Relaxed structures from a DFT study of the aqueous cleavage of the Ta-O bond of TaO(OH)2-OTaO(OH)2 (a cluster model of Ta2O5) by H3PO4; 3 further explicit waters

They can include metastable forms and fragments. Learned potentials proposed many of the starting structures.

The reactants' complex (13 H, 14 O, 1 P and 2 Ta atoms, singlet), relaxed in B3LYP-D4 in a continuum of water:
30
pbc="F F F"
O 0.681 -1.11 3.046
Ta -0.837 -0.442 2.087
O 0.547 1.191 1.363
O -1.402 0.961 3.275
O -0.309 -1.361 0.469
Ta 1.314 -1.675 -0.54
O 2.162 -0.108 -0.661
O 2.122 -2.468 1.074
O -0.125 -1.304 -2.177
O -1.296 0.98 -1.765
P -0.379 2.19 -1.737
O -0.866 3.14 -2.925
O -0.33 2.928 -0.429
O 1.079 1.771 -2.217
O -2.22 0.489 0.632
O 2.098 -2.889 -1.841
O -2.191 -1.674 2.671
H 0.141 1.908 0.789
H -1.428 1.928 3.277
H 3.077 -2.625 1.132
H -0.626 -0.428 -2.079
H 1.335 -1.649 2.538
H -0.45 4.02 -2.934
H 1.29 0.857 0.815
H -2.692 1.287 0.921
H -1.897 0.659 -0.311
H 1.701 -3.72 -2.145
H 1.518 1.084 -1.632
H 0.227 -1.341 -3.081
H -2.244 -2.6 2.386

The products' complex (13 H, 14 O, 1 P and 2 Ta atoms, singlet), relaxed in B3LYP-D4 in a continuum of water:
30
pbc="F F F"
O 3.358 -2.798 -0.081
Ta 1.664 -2.151 0.539
O 1.461 -3.483 1.92
O 0.558 -2.933 -0.833
O 2.277 -0.677 1.634
Ta -0.356 2.574 0.06
O 1.17 1.757 0.444
O 0.057 3.98 -1.204
O -0.608 3.751 1.579
O -2.228 -0.615 -0.43
P -1.638 -0.044 -1.711
O -2.791 0.159 -2.803
O -0.578 -0.879 -2.378
O -1.097 1.394 -1.392
O -0.321 -1.386 1.226
O -1.979 1.5 1.066
O 1.622 -0.501 -0.932
H 0.705 -3.556 2.522
H 0.004 -2.417 -1.459
H 0.672 3.845 -1.941
H -1.462 4.064 1.912
H 4.221 -2.526 0.265
H -3.566 0.65 -2.479
H -1.058 -1.191 0.574
H 2.017 0.256 1.508
H -0.3 -0.637 1.842
H -1.99 1.421 2.034
H -2.227 0.619 0.646
H 0.886 -0.579 -1.602
H 1.526 0.401 -0.525

An intermediate (13 H, 14 O, 1 P and 2 Ta atoms, singlet), relaxed in B3LYP-D4 in a continuum of water:
30
pbc="F F F"
O -0.844 1.524 2.58
Ta -1.338 -0.193 1.932
O -1.935 0.856 0.032
O -3.249 -0.193 2.22
O 0.302 -0.507 1.008
Ta 1.475 -0.946 -0.468
O 2.824 -1.752 0.336
O 0.292 -2.472 -0.974
O 2.654 -1.124 -2.358
O -0.027 2.316 -1.023
P 1.272 2.36 -0.226
O 2.231 3.495 -0.845
O 1.14 2.691 1.232
O 2.044 1.013 -0.47
O -1.831 -1.997 0.677
O 0.182 -0.042 -2.204
O -0.965 -1.258 3.497
H -2.756 1.367 0.104
H -4.02 -0.456 1.699
H 0.622 -3.365 -0.791
H 2.204 -1.001 -3.211
H -0.103 2.019 2.116
H 2.372 3.409 -1.803
H -1.24 1.471 -0.361
H -1.148 -2.249 -0.004
H -2.709 -2.102 0.278
H -0.008 0.907 -1.961
H -0.675 -0.475 -2.345
H 3.297 -1.845 -2.463
H -0.062 -1.45 3.794

An intermediate (13 H, 14 O, 1 P and 2 Ta atoms, singlet), relaxed in B3LYP-D4 in a continuum of water:
30
pbc="F F F"
O 3.109 -1.084 -0.672
Ta 1.367 -1.905 -0.546
O 1.541 -2.819 1.146
O 1.854 -3.459 -1.585
O 0.736 -0.212 0.627
Ta 0.526 1.897 0.295
O 1.555 1.634 -1.293
O 0.138 3.779 0.088
O 1.899 2.224 1.579
O -2.731 0.301 1.102
P -2.473 0.489 -0.373
O -3.683 1.287 -1.063
O -2.293 -0.745 -1.22
O -1.224 1.434 -0.534
O -0.738 -2.583 -0.325
O -0.77 1.675 2.081
O 0.519 -0.924 -1.997
H 0.917 -3.044 1.851
H 1.845 -3.501 -2.553
H -0.576 4.127 -0.469
H 2.004 2.175 2.54
H 3.222 -0.133 -0.513
H -3.958 2.082 -0.575
H -1.438 -1.913 -0.632
H 0.698 -0.444 1.567
H -1.028 -2.94 0.529
H -1.588 1.109 1.879
H -0.37 1.35 2.904
H 1.369 0.828 -1.823
H -0.429 -0.685 -2.018

An intermediate (13 H, 14 O, 1 P and 2 Ta atoms, singlet), relaxed in B3LYP-D4 in a continuum of water:
30
pbc="F F F"
O 2.066 0.393 3.577
Ta 0.47 0.689 2.55
O -0.54 -0.857 3.011
O 1.182 2.506 1.462
O 1.124 -0.016 0.879
Ta 0.969 -0.276 -1.038
O 1.012 1.709 -1.064
O 0.578 -0.218 -2.967
O 2.772 -0.896 -1.236
O -1.202 -0.338 -0.694
P -1.271 -1.88 -0.417
O -1.691 -2.263 0.96
O -2.215 -2.57 -1.468
O 0.223 -2.209 -0.792
O -0.248 1.993 3.778
O -1.293 -2.064 -3.851
O -1.35 1.273 1.343
H -0.986 -1.408 2.311
H 0.764 3.357 1.67
H 0.394 0.559 -3.515
H 3.155 -1.281 -2.04
H 2.753 -0.248 3.334
H -0.602 -1.397 -3.614
H -1.929 -2.4 -2.43
H 1.136 2.378 0.468
H -0.548 2.909 3.694
H 0.837 2.225 -1.864
H -1.918 -1.592 -4.423
H -2.185 1.24 1.836
H -1.458 0.685 0.539
